Relaxed surfaces of TiPt2Zn (I4/mmm)

Miller indices refer to the conventional cell with roughly a = 4.0 Å, c = 7.5 Å. A slab's termination, or an adsorbate's site, needn't be the most stable one. Unless it was free, the lattice is the bulk crystal's, which may come from another functional.

A (112) slab (14 Pt, 7 Ti and 7 Zn atoms), relaxed in r2SCAN:
28
Lattice="4.6699 0 0 0 5.6016 0 0 0 28.147" pbc="T T F"
Zn 1.113 2.801 7.198
Pt 3.439 1.427 7.343
Pt 3.439 4.175 7.343
Ti 1.142 0 7.468
Ti 3.024 2.801 9.483
Zn 3.104 0 9.552
Pt 0.765 1.416 9.618
Pt 0.765 4.185 9.618
Ti 1.365 0 11.819
Pt 3.692 1.403 11.832
Pt 3.692 4.199 11.832
Zn 1.368 2.801 11.852
Zn 4.301 0 14.074
Pt 1.966 1.399 14.074
Ti 4.301 2.801 14.074
Pt 1.966 4.203 14.074
Ti 2.566 0 16.328
Pt 0.239 1.403 16.315
Zn 2.563 2.801 16.295
Pt 0.239 4.199 16.315
Pt 3.166 1.416 18.529
Pt 3.166 4.185 18.529
Zn 0.827 0 18.595
Ti 0.907 2.801 18.664
Ti 2.789 0 20.679
Pt 0.492 1.427 20.804
Pt 0.492 4.175 20.804
Zn 2.818 2.801 20.949

A (213) slab (32 Pt, 16 Ti and 16 Zn atoms), relaxed in r2SCAN:
64
Lattice="8.8569 0 0 -1.7714 9.1704 0 0 0 26.2491" pbc="T T F"
Zn 7.163 5.6 7.431
Pt 0.144 3.706 7.824
Pt -0.801 8.068 7.828
Ti 1.767 1.623 8.106
Ti 0.888 6.225 8.196
Pt 2.772 4.193 8.546
Pt 1.84 8.832 8.48
Zn 4.504 2.256 8.631
Zn 3.598 6.853 8.641
Pt 6.196 0.227 9.163
Pt 5.35 4.871 9.184
Ti 7.124 2.938 9.359
Ti 6.206 7.492 9.428
Pt -0.033 0.927 9.738
Pt -0.88 5.477 9.994
Zn 0.893 3.485 10.261
Zn 0.005 8.111 10.267
Pt 2.65 1.49 10.572
Pt 1.778 6.085 10.645
Ti 3.548 4.026 10.939
Ti 2.693 8.596 10.886
Pt 5.304 2.044 11.27
Pt 4.416 6.57 11.354
Zn 5.326 9.157 11.627
Zn 6.197 4.547 11.701
Pt 7.959 2.553 11.988
Pt 7.065 7.154 12.045
Ti 0.858 0.545 12.377
Ti -0.011 5.122 12.471
Pt 1.768 3.091 12.76
Pt 0.876 7.664 12.793
Zn 3.545 1.064 13.075
Zn 2.654 5.642 13.174
Pt 4.432 3.615 13.489
Pt 3.553 8.213 13.456
Ti 6.211 1.585 13.778
Ti 5.342 6.162 13.872
Pt 6.221 8.723 14.204
Pt 7.098 4.154 14.261
Zn 0.003 2.159 14.548
Zn -0.897 6.719 14.622
Pt 1.784 0.136 14.895
Pt 0.895 4.662 14.979
Ti 2.651 2.681 15.31
Ti 1.735 7.28 15.363
Pt 4.421 0.622 15.604
Pt 3.55 5.216 15.677
Zn 5.306 3.221 15.988
Zn 4.424 7.766 15.982
Pt 7.08 1.23 16.255
Pt 6.233 5.779 16.512
Ti 7.079 8.385 16.821
Ti 7.933 3.768 16.89
Pt 0.85 1.835 17.065
Pt 0.004 6.48 17.086
Zn 1.696 4.451 17.619
Zn 0.83 9.023 17.608
Pt 3.428 2.513 17.703
Pt 2.589 7.045 17.769
Ti 5.312 0.482 18.054
Ti 4.432 5.084 18.143
Pt 6.056 3 18.425
Pt 5.229 7.809 18.421
Zn 7.893 1.106 18.818

A (114) slab (28 Pt, 14 Ti and 14 Zn atoms), relaxed in r2SCAN:
56
Lattice="5.6016 0 0 0 13.4673 0 0 0 25.5801" pbc="T T F"
Zn 2.801 0.433 7.493
Ti 0 0.516 7.624
Pt 1.429 2.573 8.28
Pt 4.173 2.573 8.28
Pt 1.382 9.142 8.32
Pt 4.22 9.142 8.32
Zn 0 11.284 8.535
Zn 2.801 4.764 8.636
Ti 2.801 11.161 8.935
Ti 0 4.634 9.011
Pt 1.409 6.706 9.684
Pt 4.193 6.706 9.684
Pt 1.39 13.323 9.683
Pt 4.211 13.323 9.683
Zn 0 2.083 10.443
Ti 0 8.914 10.414
Ti 2.801 2.122 10.451
Zn 2.801 8.861 10.521
Pt 1.413 4.282 11.239
Pt 4.188 4.282 11.239
Pt 1.395 11.054 11.303
Pt 4.207 11.054 11.303
Zn 0 6.504 11.935
Ti 2.801 6.496 11.966
Zn 2.801 13.223 12.005
Ti 0 13.226 12.051
Pt 1.405 1.946 12.79
Pt 4.197 1.946 12.79
Pt 1.393 8.679 12.79
Pt 4.209 8.679 12.79
Ti 0 4.133 13.529
Zn 2.801 4.136 13.575
Zn 0 10.854 13.645
Ti 2.801 10.863 13.614
Pt 1.395 6.304 14.277
Pt 4.207 6.304 14.277
Pt 1.413 13.076 14.342
Pt 4.188 13.076 14.342
Zn 0 1.808 15.137
Ti 2.801 1.769 15.129
Zn 2.801 8.497 15.059
Ti 0 8.445 15.167
Pt 1.39 4.035 15.897
Pt 4.211 4.035 15.897
Pt 1.409 10.652 15.896
Pt 4.193 10.652 15.896
Ti 2.801 6.197 16.645
Ti 0 12.725 16.57
Zn 2.801 12.595 16.944
Zn 0 6.074 17.045
Pt 1.429 1.318 17.3
Pt 4.173 1.318 17.3
Pt 1.382 8.216 17.26
Pt 4.22 8.216 17.26
Ti 0 3.375 17.956
Zn 2.801 3.458 18.087

A (111) slab (32 Pt, 16 Ti and 16 Zn atoms), relaxed in r2SCAN:
64
Lattice="5.6016 0 0 0 15.9624 0 0 0 25.1908" pbc="T T F"
Zn 2.801 15.932 7.364
Ti 0 15.879 7.499
Pt 1.381 5.656 8.128
Pt 4.221 5.656 8.128
Pt 1.418 13.842 8.096
Pt 4.184 13.842 8.096
Zn 0 3.478 8.384
Zn 2.801 11.532 8.379
Ti 0 11.614 8.726
Ti 2.801 3.601 8.766
Pt 1.398 1.352 9.185
Pt 4.204 1.352 9.185
Pt 1.401 9.482 9.296
Pt 4.201 9.482 9.296
Zn 2.801 7.243 9.633
Ti 0 7.101 9.883
Zn 0 14.986 10.049
Ti 2.801 15.052 9.966
Pt 1.399 4.77 10.717
Pt 4.202 4.77 10.717
Pt 1.417 12.725 10.676
Pt 4.185 12.725 10.676
Ti 0 2.528 11.212
Ti 2.801 10.508 11.209
Zn 2.801 2.508 11.293
Zn 0 10.487 11.338
Pt 1.403 0.318 11.904
Pt 4.198 0.318 11.904
Pt 1.409 8.227 11.873
Pt 4.193 8.227 11.873
Ti 2.801 6.055 12.547
Zn 0 6.033 12.58
Ti 0 13.957 12.644
Zn 2.801 13.979 12.611
Pt 1.398 3.732 13.287
Pt 4.204 3.732 13.287
Pt 1.392 11.785 13.318
Pt 4.21 11.785 13.318
Zn 0 1.542 13.897
Zn 2.801 9.525 13.853
Ti 2.801 1.522 13.978
Ti 0 9.504 13.982
Pt 1.384 7.287 14.515
Pt 4.218 7.287 14.515
Pt 1.401 15.242 14.474
Pt 4.2 15.242 14.474
Zn 2.801 5.026 15.142
Ti 0 4.96 15.225
Ti 2.801 12.911 15.308
Zn 0 12.769 15.558
Pt 1.4 10.53 15.895
Pt 4.202 10.53 15.895
Pt 1.403 2.698 16.005
Pt 4.199 2.698 16.005
Ti 0 0.448 16.424
Ti 2.801 8.398 16.464
Zn 2.801 0.572 16.806
Zn 0 8.48 16.812
Pt 1.383 6.17 17.095
Pt 4.219 6.17 17.095
Pt 1.42 14.356 17.062
Pt 4.182 14.356 17.062
Ti 2.801 4.134 17.692
Zn 0 4.08 17.826
